Relaxed structures from a DFT study of Al on Au's site at the intrinsic stacking fault on (111) in Au (Fm-3m)

They can include metastable forms, forms that only their symmetry keeps from distorting, and reference structures, such as a clean host or a free molecule. Many lattices were held, and may come from another functional. Learned potentials proposed many of the starting structures, and made any amorphous part.

A periodic cell with the fault and a point defect at one site (1 Al and 131 Au atoms), relaxed in r2SCAN:
132
Lattice="8.7537 -5.054 0 0 10.108 0 0 0 26.2549" pbc="T T T"
Au 5.837 -3.37 2.363
Au 1.459 -0.842 2.364
Au 4.376 -0.842 2.363
Au 7.296 -0.843 2.363
Au 0 1.685 2.364
Au 2.918 1.685 2.364
Au 5.835 1.684 2.363
Au 1.459 4.211 2.363
Au 4.376 4.211 2.363
Au 7.295 4.212 2.363
Au 0 6.74 2.363
Au 2.918 6.74 2.363
Au 5.836 -1.685 4.746
Au 1.459 0.842 4.75
Au 7.295 0.842 4.744
Au 5.835 3.369 4.746
Au 1.459 5.897 4.746
Au 4.377 5.896 4.744
Au 7.297 -4.211 4.75
Au 2.917 -1.683 4.75
Au 4.375 0.843 4.75
Au 0.001 3.367 4.75
Au 2.917 3.367 4.75
Au 0.001 8.425 4.75
Au 7.301 -2.531 7.141
Au 0.004 0.002 7.144
Au 2.914 0.002 7.144
Au 5.836 0.001 7.126
Au 8.753 0 7.126
Au 1.459 2.523 7.144
Au 4.37 2.523 7.141
Au 7.295 2.526 7.126
Au 2.919 5.054 7.126
Au 5.835 5.055 7.126
Au 1.459 7.589 7.141
Au 4.376 7.58 7.126
Au 4.394 -0.852 9.503
Au 7.303 -0.845 9.515
Au 5.829 1.679 9.515
Au 8.752 1.693 9.515
Au 1.459 4.231 9.503
Au 4.369 4.209 9.515
Au 7.278 4.202 9.503
Au 2.919 6.747 9.515
Au 5.842 6.733 9.515
Au 1.459 -0.812 9.566
Au 0.026 1.669 9.566
Au 2.892 1.669 9.566
Au 7.346 -4.222 11.904
Au 5.844 -1.69 11.903
Au 2.901 -1.635 11.904
Al 1.459 0.842 11.917
Au 4.326 0.832 11.904
Au 7.295 0.842 11.901
Au 0.035 3.33 11.904
Au 2.883 3.33 11.904
Au 5.827 3.364 11.903
Au 1.459 5.906 11.903
Au 4.377 5.896 11.901
Au 0.016 8.473 11.904
Au 4.392 -0.851 14.318
Au 1.459 -0.816 14.255
Au 7.3 -0.844 14.303
Au 0.023 1.671 14.255
Au 2.895 1.671 14.255
Au 5.831 1.681 14.303
Au 8.752 1.69 14.303
Au 1.459 4.229 14.318
Au 4.371 4.21 14.303
Au 7.28 4.203 14.318
Au 2.919 6.744 14.303
Au 5.84 6.735 14.303
Au 7.3 -4.209 16.691
Au 2.913 -1.682 16.691
Au 5.839 -1.686 16.703
Au 1.459 0.842 16.688
Au 4.372 0.845 16.691
Au 7.295 0.842 16.7
Au 0 3.363 16.691
Au 2.918 3.363 16.691
Au 5.833 3.368 16.703
Au 1.459 5.899 16.703
Au 4.377 5.896 16.7
Au 0.005 8.426 16.691
Au 4.377 -2.527 19.081
Au 7.297 -2.528 19.08
Au 0 0 19.078
Au 2.918 0 19.078
Au 5.836 0 19.081
Au 1.459 2.527 19.078
Au 4.375 2.526 19.08
Au 7.295 2.527 19.081
Au 0 5.054 19.081
Au 2.918 5.054 19.081
Au 5.836 5.054 19.081
Au 1.459 7.583 19.08
Au 5.837 -3.37 21.465
Au 1.459 -0.842 21.465
Au 4.376 -0.842 21.464
Au 7.295 -0.843 21.465
Au 0 1.684 21.465
Au 2.918 1.684 21.465
Au 5.835 1.684 21.465
Au 1.459 4.211 21.464
Au 4.376 4.211 21.465
Au 7.295 4.212 21.464
Au 0 6.74 21.465
Au 2.918 6.74 21.465
Au 7.295 -4.212 23.849
Au 2.918 -1.684 23.849
Au 5.836 -1.685 23.848
Au 1.459 0.842 23.848
Au 4.377 0.842 23.849
Au 7.295 0.842 23.849
Au 0 3.37 23.849
Au 2.917 3.37 23.849
Au 5.836 3.369 23.848
Au 1.459 5.897 23.848
Au 4.377 5.896 23.849
Au -0.001 8.423 23.849
Au 4.377 -2.527 26.233
Au 7.295 -2.527 26.233
Au 0.001 0 26.233
Au 2.917 0 26.233
Au 5.835 0 26.233
Au 1.459 2.526 26.233
Au 4.377 2.527 26.233
Au 7.295 2.527 26.233
Au 0 5.054 26.233
Au 2.918 5.054 26.233
Au 5.836 5.054 26.233
Au 1.459 7.581 26.233

A periodic cell with the fault and a point defect at one site (1 Al and 131 Au atoms), relaxed in r2SCAN:
132
Lattice="8.7537 -5.054 0 0 10.108 0 0 0 26.2549" pbc="T T T"
Au 5.836 -3.369 2.359
Au 1.46 -0.842 2.366
Au 4.376 -0.842 2.366
Au 7.294 -0.842 2.362
Au 0.001 1.685 2.366
Au 2.918 1.685 2.363
Au 5.835 1.685 2.366
Au 1.459 4.21 2.366
Au 4.377 4.21 2.366
Au 7.295 4.212 2.362
Au 0 6.739 2.359
Au 2.918 6.738 2.362
Au 7.293 -4.21 4.743
Au 5.836 -1.687 4.743
Au 7.297 0.843 4.743
Au 1.457 5.897 4.743
Au 4.379 5.897 4.743
Au 0 8.421 4.743
Au 2.918 -1.678 4.756
Au 1.462 0.844 4.756
Au 4.373 0.844 4.756
Au 0.006 3.366 4.756
Au 2.918 3.365 4.756
Au 5.83 3.366 4.756
Au 4.378 -2.517 7.135
Au 7.303 -2.533 7.135
Au 5.853 -0.01 7.116
Au 7.286 2.521 7.135
Au 0.009 5.049 7.135
Au 5.826 5.049 7.135
Au 8.737 5.044 7.116
Au 2.918 5.073 7.116
Au 1.458 7.591 7.135
Au 2.918 0.032 7.174
Au 1.486 2.511 7.174
Au 4.35 2.511 7.174
Au 5.836 -3.369 9.508
Au 1.485 -0.797 9.511
Au 4.351 -0.797 9.511
Au 7.296 -0.843 9.51
Au 0.052 1.684 9.511
Al 2.918 1.685 9.524
Au 5.784 1.684 9.511
Au 1.485 4.167 9.511
Au 4.351 4.167 9.511
Au 7.294 4.211 9.51
Au 0 6.739 9.508
Au 2.918 6.74 9.51
Au 7.302 -4.206 11.894
Au 5.828 -1.681 11.894
Au 8.738 -1.675 11.917
Au 7.287 0.848 11.894
Au 1.484 0.857 11.859
Au 4.352 0.857 11.859
Au 2.918 3.34 11.859
Au 5.852 3.379 11.917
Au 1.458 5.887 11.894
Au 4.378 5.887 11.894
Au 0.008 8.427 11.894
Au 2.918 8.405 11.917
Au 5.836 -3.369 14.303
Au 1.459 -0.838 14.301
Au 4.377 -0.838 14.301
Au 7.289 -0.839 14.309
Au 0.003 1.683 14.301
Au 2.918 1.685 14.301
Au 5.832 1.683 14.301
Au 1.462 4.21 14.301
Au 4.374 4.21 14.301
Au 7.3 4.215 14.309
Au 0 6.739 14.303
Au 2.918 6.732 14.309
Au 7.295 -4.21 16.7
Au 2.918 -1.685 16.696
Au 5.835 -1.685 16.7
Au 1.459 0.842 16.698
Au 4.377 0.842 16.698
Au 7.295 0.843 16.7
Au 0 3.37 16.696
Au 2.918 3.369 16.698
Au 5.836 3.37 16.696
Au 1.458 5.896 16.7
Au 4.378 5.896 16.7
Au 0.001 8.423 16.7
Au 4.377 -2.526 19.083
Au 7.296 -2.527 19.083
Au 0 0 19.081
Au 2.918 0 19.081
Au 5.836 0 19.081
Au 1.459 2.527 19.081
Au 4.377 2.527 19.081
Au 7.294 2.527 19.083
Au 0.001 5.053 19.083
Au 2.918 5.054 19.081
Au 5.835 5.053 19.083
Au 1.459 7.582 19.083
Au 5.836 -3.369 21.466
Au 1.458 -0.842 21.467
Au 4.377 -0.842 21.467
Au 7.295 -0.842 21.466
Au 0 1.684 21.467
Au 2.918 1.685 21.464
Au 5.836 1.684 21.467
Au 1.46 4.212 21.467
Au 4.376 4.212 21.467
Au 7.295 4.212 21.466
Au 0 6.739 21.466
Au 2.918 6.739 21.466
Au 2.918 -1.685 23.849
Au 0 3.369 23.849
Au 5.836 3.369 23.849
Au 7.295 -4.211 23.851
Au 5.836 -1.685 23.851
Au 1.46 0.843 23.85
Au 4.376 0.843 23.85
Au 7.295 0.843 23.851
Au 2.918 3.368 23.85
Au 1.459 5.896 23.851
Au 4.377 5.896 23.851
Au 0 8.423 23.851
Au 4.376 -2.526 26.234
Au 7.296 -2.527 26.234
Au 0.001 0.001 26.233
Au 2.918 0 26.235
Au 5.835 0.001 26.233
Au 1.459 2.527 26.235
Au 4.377 2.527 26.235
Au 7.294 2.527 26.234
Au 0 5.053 26.234
Au 2.918 5.053 26.233
Au 5.836 5.053 26.234
Au 1.46 7.582 26.234

A periodic cell with the fault and a point defect at one site (1 Al and 131 Au atoms), relaxed in r2SCAN:
132
Lattice="8.7537 -5.054 0 0 10.108 0 0 0 26.2549" pbc="T T T"
Au 5.842 -3.373 2.373
Au 1.456 -0.84 2.372
Au 4.379 -0.841 2.36
Au 7.293 -0.841 2.36
Au 0 1.681 2.372
Au 2.912 1.681 2.373
Au 5.836 1.682 2.36
Au 1.461 4.213 2.36
Au 4.375 4.213 2.36
Au 7.298 4.214 2.372
Au 0 6.745 2.373
Au 2.918 6.736 2.36
Au 2.935 -1.694 4.732
Au 0 3.389 4.732
Au 5.819 3.36 4.732
Au 7.322 -4.227 4.79
Au 5.845 -1.689 4.752
Au 1.432 0.827 4.79
Au 4.368 0.836 4.752
Au 7.294 0.853 4.752
Au 2.909 3.365 4.752
Au 1.46 5.907 4.752
Au 4.385 5.89 4.752
Au 0 8.454 4.79
Au 7.321 -2.572 7.128
Au 4.377 -2.527 7.127
Al 0 0 7.132
Au 2.866 0 7.128
Au 5.836 0 7.127
Au 1.433 2.482 7.128
Au 4.377 2.527 7.127
Au 7.321 2.572 7.128
Au 0 5.054 7.127
Au 2.918 5.054 7.127
Au 5.888 5.054 7.128
Au 1.433 7.626 7.128
Au 5.819 -3.359 9.522
Au 7.294 -0.852 9.502
Au 1.433 -0.827 9.466
Au 4.369 -0.837 9.502
Au 0 1.654 9.466
Au 2.935 1.695 9.522
Au 5.845 1.689 9.502
Au 1.46 4.202 9.502
Au 4.385 4.217 9.502
Au 7.321 4.227 9.466
Au 0 6.719 9.522
Au 2.909 6.743 9.502
Au 7.298 -4.214 11.892
Au 2.914 -1.682 11.891
Au 5.837 -1.682 11.904
Au 1.455 0.84 11.892
Au 4.379 0.84 11.904
Au 7.292 0.842 11.904
Au 0 3.364 11.891
Au 2.917 3.372 11.904
Au 5.84 3.372 11.891
Au 1.461 5.896 11.904
Au 4.375 5.894 11.904
Au 0 8.427 11.892
Au 5.837 -3.37 14.306
Au 1.459 -0.843 14.305
Au 4.376 -0.842 14.307
Au 7.295 -0.843 14.307
Au 0 1.685 14.305
Au 2.917 1.684 14.306
Au 5.836 1.685 14.307
Au 1.459 4.211 14.307
Au 4.377 4.212 14.307
Au 7.294 4.211 14.305
Au 0 6.739 14.306
Au 2.918 6.739 14.307
Au 7.295 -4.212 16.7
Au 2.918 -1.685 16.699
Au 5.836 -1.685 16.701
Au 1.459 0.842 16.7
Au 4.376 0.842 16.701
Au 7.295 0.843 16.701
Au 0 3.369 16.699
Au 2.917 3.369 16.701
Au 5.836 3.369 16.699
Au 1.459 5.897 16.701
Au 4.377 5.896 16.701
Au 0 8.423 16.7
Au 4.377 -2.527 19.084
Au 7.296 -2.527 19.084
Au 0 0 19.082
Au 2.918 -0.001 19.084
Au 5.836 0 19.084
Au 1.458 2.527 19.084
Au 4.377 2.527 19.084
Au 7.294 2.528 19.084
Au 0 5.054 19.084
Au 2.918 5.054 19.084
Au 5.836 5.053 19.084
Au 1.46 7.582 19.084
Au 5.836 -3.369 21.466
Au 1.458 -0.842 21.468
Au 4.377 -0.842 21.468
Au 7.295 -0.843 21.468
Au 0 1.683 21.468
Au 2.918 1.685 21.466
Au 5.836 1.685 21.468
Au 1.459 4.211 21.468
Au 4.377 4.212 21.468
Au 7.296 4.212 21.468
Au 0 6.739 21.466
Au 2.918 6.739 21.468
Au 7.294 -4.211 23.853
Au 2.917 -1.684 23.851
Au 5.836 -1.686 23.852
Au 1.459 0.843 23.853
Au 4.376 0.843 23.852
Au 7.296 0.843 23.852
Au 0 3.368 23.851
Au 2.918 3.368 23.852
Au 5.837 3.37 23.851
Au 1.458 5.897 23.852
Au 4.378 5.897 23.852
Au 0 8.423 23.853
Au 4.376 -2.527 26.234
Au 7.295 -2.528 26.238
Au 0 0 26.235
Au 2.917 0.001 26.238
Au 5.836 0 26.231
Au 1.459 2.526 26.238
Au 4.378 2.527 26.234
Au 7.296 2.527 26.238
Au 0 5.053 26.234
Au 2.918 5.054 26.231
Au 5.837 5.055 26.238
Au 1.458 7.581 26.238

A periodic cell with the fault and a point defect at one site (1 Al and 131 Au atoms), relaxed in r2SCAN:
132
Lattice="8.7537 -5.054 0 0 10.108 0 0 0 26.2549" pbc="T T T"
Au 2.918 0.031 0.023
Au 1.486 2.511 0.023
Au 4.35 2.511 0.023
Au 5.836 -3.369 2.361
Au 1.485 -0.797 2.361
Au 4.351 -0.797 2.361
Au 7.295 -0.842 2.361
Au 0.052 1.685 2.361
Al 2.918 1.685 2.362
Au 5.784 1.685 2.361
Au 1.485 4.167 2.361
Au 4.351 4.167 2.361
Au 7.295 4.212 2.361
Au 0 6.739 2.361
Au 2.918 6.739 2.361
Au 7.303 -4.205 4.736
Au 5.826 -1.68 4.736
Au 7.286 0.849 4.736
Au 1.486 0.858 4.699
Au 4.35 0.858 4.699
Au 2.918 3.338 4.699
Au 1.458 5.886 4.736
Au 4.378 5.886 4.736
Au 0.01 8.428 4.736
Au 8.736 -1.674 4.756
Au 5.853 3.379 4.756
Au 2.918 8.403 4.756
Au 4.379 -2.528 7.128
Au 7.293 -2.528 7.128
Au 0.006 0.003 7.115
Au 2.918 0.004 7.116
Au 5.83 0.003 7.115
Au 1.462 2.525 7.116
Au 4.374 2.525 7.116
Au 7.297 2.526 7.128
Au 2.918 5.048 7.115
Au 0 5.056 7.128
Au 5.836 5.056 7.128
Au 1.457 7.58 7.128
Au 5.836 -3.369 9.511
Au 1.459 -0.841 9.505
Au 4.377 -0.841 9.505
Au 7.295 -0.843 9.509
Au 0.001 1.684 9.505
Au 2.918 1.685 9.507
Au 5.835 1.684 9.505
Au 1.46 4.211 9.505
Au 4.376 4.211 9.505
Au 7.294 4.211 9.509
Au 0 6.739 9.511
Au 2.918 6.739 9.509
Au 7.296 -4.211 11.901
Au 2.918 -1.683 11.902
Au 5.835 -1.683 11.901
Au 1.459 0.842 11.9
Au 4.377 0.842 11.9
Au 7.293 0.842 11.901
Au 0.001 3.369 11.902
Au 2.918 3.37 11.9
Au 5.835 3.369 11.902
Au 1.46 5.895 11.901
Au 4.376 5.895 11.901
Au 0.001 8.424 11.901
Au 5.836 -3.369 14.308
Au 1.458 -0.842 14.309
Au 4.378 -0.842 14.309
Au 7.296 -0.843 14.308
Au 0 1.684 14.309
Au 2.918 1.685 14.305
Au 5.836 1.684 14.309
Au 1.46 4.212 14.309
Au 4.376 4.212 14.309
Au 7.294 4.211 14.308
Au 0 6.739 14.308
Au 2.918 6.74 14.308
Au 7.295 -4.212 16.703
Au 2.918 -1.684 16.701
Au 5.836 -1.685 16.703
Au 1.46 0.843 16.703
Au 4.376 0.843 16.703
Au 7.295 0.842 16.703
Au 0 3.369 16.701
Au 2.918 3.368 16.703
Au 5.836 3.369 16.701
Au 1.459 5.896 16.703
Au 4.377 5.896 16.703
Au 0 8.423 16.703
Au 4.376 -2.526 19.087
Au 7.296 -2.527 19.087
Au 0.001 0.001 19.085
Au 2.918 0 19.088
Au 5.835 0.001 19.085
Au 1.459 2.527 19.088
Au 4.377 2.527 19.088
Au 7.294 2.527 19.087
Au 0 5.053 19.087
Au 2.918 5.053 19.085
Au 5.836 5.053 19.087
Au 1.46 7.582 19.087
Au 5.836 -3.369 21.466
Au 1.46 -0.842 21.472
Au 4.376 -0.842 21.472
Au 7.294 -0.842 21.469
Au 0.001 1.685 21.472
Au 2.918 1.685 21.47
Au 5.835 1.685 21.472
Au 1.459 4.211 21.472
Au 4.377 4.211 21.472
Au 7.296 4.212 21.469
Au 0 6.739 21.466
Au 2.918 6.738 21.469
Au 7.293 -4.21 23.85
Au 5.836 -1.687 23.85
Au 7.297 0.843 23.85
Au 1.457 5.898 23.85
Au 4.379 5.898 23.85
Au 0 8.421 23.85
Au 2.918 -1.678 23.862
Au 1.462 0.844 23.861
Au 4.374 0.844 23.861
Au 0.006 3.366 23.862
Au 2.918 3.366 23.861
Au 5.83 3.366 23.862
Au 4.378 -2.516 26.241
Au 7.304 -2.533 26.241
Au 5.853 -0.01 26.221
Au 7.286 2.521 26.241
Au 0.01 5.05 26.241
Au 5.826 5.05 26.241
Au 8.736 5.044 26.221
Au 2.918 5.074 26.221
Au 1.458 7.592 26.241

A periodic cell with the fault and a point defect at one site (1 Al and 131 Au atoms), relaxed in r2SCAN:
132
Lattice="8.7537 -5.054 0 0 10.108 0 0 0 26.2549" pbc="T T T"
Au 1.432 -0.827 2.316
Au 0 1.654 2.316
Au 7.322 4.227 2.316
Au 5.822 -3.361 2.371
Au 7.295 -0.851 2.354
Au 4.37 -0.838 2.354
Au 2.932 1.693 2.371
Au 5.843 1.689 2.354
Au 1.459 4.203 2.354
Au 4.384 4.216 2.354
Au 0 6.723 2.371
Au 2.91 6.743 2.354
Au 7.298 -4.213 4.735
Au 2.913 -1.682 4.734
Au 5.836 -1.683 4.744
Au 1.456 0.841 4.735
Au 4.378 0.841 4.744
Au 7.293 0.841 4.744
Au 0 3.363 4.734
Au 2.918 3.371 4.744
Au 5.841 3.372 4.734
Au 1.461 5.895 4.744
Au 4.375 5.895 4.744
Au 0 8.427 4.735
Au 4.378 -2.527 7.125
Au 7.295 -2.527 7.123
Au 0 0 7.125
Au 2.917 0 7.123
Au 5.836 0 7.128
Au 1.458 2.527 7.123
Au 4.376 2.527 7.125
Au 7.295 2.528 7.123
Au 0 5.055 7.125
Au 2.918 5.054 7.128
Au 5.836 5.054 7.123
Au 1.459 7.582 7.123
Au 5.836 -3.37 9.509
Au 1.459 -0.843 9.507
Au 4.376 -0.843 9.508
Au 7.295 -0.843 9.508
Au 0 1.685 9.507
Au 2.917 1.684 9.509
Au 5.836 1.686 9.508
Au 1.458 4.211 9.508
Au 4.378 4.211 9.508
Au 7.294 4.211 9.507
Au 0 6.739 9.509
Au 2.918 6.74 9.508
Au 7.296 -4.212 11.902
Au 2.917 -1.684 11.903
Au 5.836 -1.685 11.902
Au 1.458 0.842 11.902
Au 4.377 0.842 11.902
Au 7.295 0.842 11.902
Au 0 3.369 11.903
Au 2.918 3.369 11.902
Au 5.836 3.37 11.903
Au 1.459 5.896 11.902
Au 4.377 5.896 11.902
Au 0 8.424 11.902
Au 5.836 -3.37 14.308
Au 1.458 -0.842 14.31
Au 4.377 -0.842 14.31
Au 7.295 -0.842 14.31
Au 0 1.684 14.31
Au 2.917 1.684 14.308
Au 5.836 1.685 14.31
Au 1.459 4.212 14.31
Au 4.377 4.212 14.31
Au 7.296 4.212 14.31
Au 0 6.739 14.308
Au 2.918 6.739 14.31
Au 7.294 -4.211 16.705
Au 2.917 -1.684 16.703
Au 5.836 -1.686 16.704
Au 1.459 0.843 16.705
Au 4.376 0.843 16.704
Au 7.295 0.843 16.704
Au 0 3.369 16.703
Au 2.918 3.368 16.704
Au 5.836 3.37 16.703
Au 1.458 5.897 16.704
Au 4.378 5.897 16.704
Au 0 8.423 16.705
Au 4.376 -2.527 19.086
Au 7.295 -2.528 19.089
Au 0 0 19.086
Au 2.917 0 19.089
Au 5.836 0 19.084
Au 1.459 2.526 19.089
Au 4.378 2.527 19.086
Au 7.295 2.527 19.089
Au 0 5.053 19.086
Au 2.918 5.054 19.084
Au 5.836 5.054 19.089
Au 1.458 7.581 19.089
Au 5.841 -3.372 21.478
Au 1.456 -0.841 21.477
Au 4.378 -0.841 21.468
Au 7.293 -0.841 21.468
Au 0 1.681 21.477
Au 2.913 1.682 21.478
Au 5.836 1.683 21.468
Au 1.461 4.213 21.468
Au 4.375 4.213 21.468
Au 7.298 4.213 21.477
Au 0 6.745 21.478
Au 2.918 6.737 21.468
Au 2.932 -1.693 23.841
Au 0 3.385 23.841
Au 5.822 3.361 23.841
Au 7.322 -4.227 23.895
Au 5.843 -1.689 23.857
Au 1.432 0.827 23.895
Au 4.37 0.838 23.857
Au 7.295 0.851 23.857
Au 2.91 3.365 23.857
Au 1.459 5.905 23.857
Au 4.384 5.892 23.857
Au 0 8.454 23.895
Au 7.321 -2.572 26.233
Au 4.377 -2.527 26.233
Al 0 0 26.233
Au 2.866 0 26.233
Au 5.836 0 26.233
Au 1.433 2.482 26.233
Au 4.377 2.527 26.233
Au 7.321 2.572 26.233
Au 0 5.054 26.233
Au 2.918 5.054 26.233
Au 5.888 5.054 26.233
Au 1.433 7.626 26.233
